Relaxed structures: Sn(100) on Al2O3(11−20) (corundum structure)

The metal film is strained to fit the substrate, and the learned potential PET-MAD placed it. DFT then relaxed the substrate's upper half and the film's two nearest planes, with the rest of the film rigid.

The strained film alone (48 Sn atoms), relaxed in r2SCAN+rVV10:
48
Lattice="-7.5065 -5.094 0 5.9446 -10.1879 0 0 0 31.6966" pbc="T T F"
Sn -4.959 -7.207 15.578
Sn -3.668 -9.717 17.004
Sn -6.45 -4.868 16.988
Sn -2.03 -12.312 17.144
Sn 1.293 -6.4 17.209
Sn 0.592 -3.506 17.165
Sn 0.471 -10.628 17.302
Sn 3.012 -8.927 17.279
Sn -1.103 -8.085 17.319
Sn -3.956 -3.092 17.311
Sn -1.536 -1.442 17.32
Sn -3.138 -5.955 17.511
Sn -3.539 -9.65 19.965
Sn -6.437 -4.641 19.959
Sn -1.609 -11.974 20.062
Sn 1.476 -6.273 20.134
Sn 0.739 -3.302 20.085
Sn 0.886 -10.316 20.236
Sn 3.374 -8.6 20.204
Sn -1.024 -7.979 20.232
Sn -4.27 -6.71 20.163
Sn -1.756 -4.977 20.205
Sn -3.952 -2.922 20.218
Sn -1.434 -1.203 20.223
Sn -0.682 -11.378 23.144
Sn -4.045 -10.104 23.144
Sn 1.82 -9.68 23.144
Sn -1.543 -8.407 23.144
Sn 4.322 -7.982 23.144
Sn 0.959 -6.709 23.144
Sn -3.655 -6.284 23.144
Sn -7.017 -5.011 23.144
Sn -1.152 -4.586 23.144
Sn -4.515 -3.313 23.144
Sn 1.35 -2.888 23.144
Sn -2.013 -1.615 23.144
Sn -1.308 -11.803 26.078
Sn 1.194 -10.105 26.078
Sn -3.419 -9.68 26.078
Sn 3.697 -8.407 26.078
Sn -0.917 -7.982 26.078
Sn -4.28 -6.709 26.078
Sn 1.585 -6.284 26.078
Sn -1.778 -5.011 26.078
Sn -6.392 -4.586 26.078
Sn 0.724 -3.313 26.078
Sn -3.89 -2.888 26.078
Sn -1.387 -1.19 26.078

The substrate's slab alone (48 Al and 72 O atoms), relaxed in r2SCAN+rVV10:
120
Lattice="-7.5065 -5.094 0 5.9446 -10.1879 0 0 0 31.6966" pbc="T T F"
O -2.789 -10.191 5.5
O 4.197 -10.191 5.5
O -2.269 -5.097 5.5
O -0.531 -11.997 5.753
O -5.044 -8.379 5.753
O 1.941 -8.379 5.753
O -0.011 -6.903 5.753
O -4.524 -3.285 5.753
O 0.51 -1.809 5.753
Al -2.144 -11.52 6.388
Al -3.434 -8.861 6.387
Al 3.552 -8.861 6.387
Al -1.623 -6.426 6.388
Al -2.913 -3.767 6.387
Al -1.103 -1.332 6.388
Al -0.317 -13.676 6.475
Al 1.206 -11.796 6.476
Al 0.204 -8.582 6.475
Al -5.259 -6.702 6.476
Al 1.727 -6.702 6.476
Al 0.724 -3.488 6.475
O -2.079 -13.505 7.043
O 2.967 -11.966 7.046
O -1.559 -8.411 7.043
O -3.499 -6.872 7.046
O 3.487 -6.872 7.046
O -1.038 -3.317 7.043
O 0.705 -10.188 7.277
O -5.76 -5.094 7.277
O 1.225 -5.094 7.277
O 0.444 -12.735 7.971
O 0.965 -7.641 7.971
O 1.485 -2.547 7.971
O -1.791 -10.949 8.097
O -3.785 -9.427 8.097
O 3.201 -9.427 8.097
O -1.271 -5.855 8.097
O -3.264 -4.333 8.097
O -0.75 -0.761 8.097
Al -3.596 -11.252 8.76
Al 3.39 -11.252 8.76
Al -0.129 -11.209 8.82
Al 1.539 -9.167 8.821
Al -1.98 -9.124 8.76
Al 5.006 -9.124 8.76
Al -3.076 -6.158 8.76
Al -6.594 -6.115 8.82
Al 0.392 -6.115 8.82
Al -4.927 -4.073 8.821
Al 2.059 -4.073 8.821
Al -1.46 -4.03 8.76
O -0.806 -14.501 9.521
O 1.696 -10.968 9.521
O -0.285 -9.407 9.521
O -4.769 -5.874 9.521
O 2.216 -5.874 9.521
O 0.235 -4.314 9.521
O -2.527 -7.641 9.713
O 4.459 -7.641 9.713
O -2.007 -2.547 9.713
O -2.788 -10.188 10.282
O 4.198 -10.188 10.282
O -2.267 -5.094 10.282
O -0.545 -11.948 10.479
O -5.031 -8.428 10.479
O 1.955 -8.428 10.479
O -0.025 -6.854 10.479
O -4.51 -3.334 10.479
O 0.496 -1.76 10.479
Al -0.389 -13.758 11.158
Al -2.242 -11.671 11.224
Al 1.279 -11.712 11.157
Al -3.334 -8.706 11.224
Al 0.131 -8.664 11.158
Al 3.651 -8.706 11.224
Al -5.187 -6.618 11.157
Al -1.721 -6.577 11.224
Al 1.799 -6.618 11.157
Al -2.814 -3.612 11.224
Al 0.652 -3.57 11.158
Al -1.201 -1.483 11.224
O -2.053 -13.497 11.88
O 2.942 -11.973 11.88
O -1.532 -8.403 11.88
O -3.523 -6.88 11.88
O 3.463 -6.879 11.88
O -1.011 -3.309 11.88
O 0.705 -10.188 12.009
O -5.76 -5.094 12.009
O 1.226 -5.094 12.009
O 0.445 -12.736 12.713
O 0.965 -7.641 12.713
O 1.486 -2.548 12.713
O -1.819 -10.958 12.94
O -3.757 -9.419 12.938
O 3.229 -9.419 12.938
O -1.299 -5.864 12.94
O -3.236 -4.325 12.938
O -0.778 -0.77 12.94
Al -0.057 -11.13 13.507
Al 1.467 -9.247 13.507
Al -6.522 -6.036 13.507
Al 0.464 -6.036 13.507
Al -4.998 -4.153 13.507
Al 1.988 -4.153 13.507
Al -3.692 -11.405 13.595
Al 3.294 -11.405 13.595
Al -1.883 -8.974 13.594
Al 5.103 -8.974 13.594
Al -3.172 -6.311 13.595
Al -1.362 -3.88 13.594
O -0.793 -14.547 14.23
O 1.683 -10.924 14.23
O -0.272 -9.453 14.23
O -4.782 -5.83 14.23
O 2.204 -5.83 14.23
O 0.249 -4.359 14.23
O -2.528 -7.643 14.48
O 4.458 -7.643 14.48
O -2.007 -2.549 14.48

The strained film alone (48 Sn atoms), relaxed in r2SCAN+rVV10:
48
Lattice="-7.5065 -5.094 0 5.9446 -10.1879 0 0 0 31.6966" pbc="T T F"
Sn -2.684 -12.52 16.799
Sn -0.182 -10.822 16.799
Sn -3.989 -9.859 16.803
Sn 2.32 -9.124 16.799
Sn -1.487 -8.161 16.803
Sn -5.656 -7.426 16.799
Sn 1.015 -6.463 16.803
Sn -3.154 -5.728 16.799
Sn -6.961 -4.765 16.803
Sn -0.652 -4.03 16.799
Sn -4.459 -3.067 16.803
Sn -1.957 -1.369 16.803
Sn -1.076 -11.437 19.636
Sn 1.427 -9.739 19.636
Sn -3.081 -9.232 19.636
Sn 3.929 -8.041 19.636
Sn -0.579 -7.534 19.636
Sn -4.048 -6.343 19.636
Sn 1.923 -5.837 19.636
Sn -1.546 -4.646 19.636
Sn -6.054 -4.139 19.636
Sn 0.956 -2.948 19.636
Sn -3.552 -2.441 19.636
Sn -1.049 -0.743 19.636
Sn -2.901 -12.674 22.623
Sn -0.398 -10.976 22.623
Sn -3.761 -9.702 22.623
Sn 2.104 -9.278 22.623
Sn -1.259 -8.004 22.623
Sn -5.873 -7.58 22.623
Sn 1.243 -6.306 22.623
Sn -3.371 -5.882 22.623
Sn -6.733 -4.608 22.623
Sn -0.869 -4.184 22.623
Sn -4.231 -2.91 22.623
Sn -1.729 -1.212 22.623
Sn -1.024 -11.4 25.557
Sn 1.478 -9.702 25.557
Sn -3.136 -9.278 25.557
Sn 3.98 -8.004 25.557
Sn -0.633 -7.58 25.557
Sn -3.996 -6.306 25.557
Sn 1.869 -5.882 25.557
Sn -1.494 -4.608 25.557
Sn -6.108 -4.184 25.557
Sn 1.008 -2.91 25.557
Sn -3.606 -2.486 25.557
Sn -1.104 -0.788 25.557
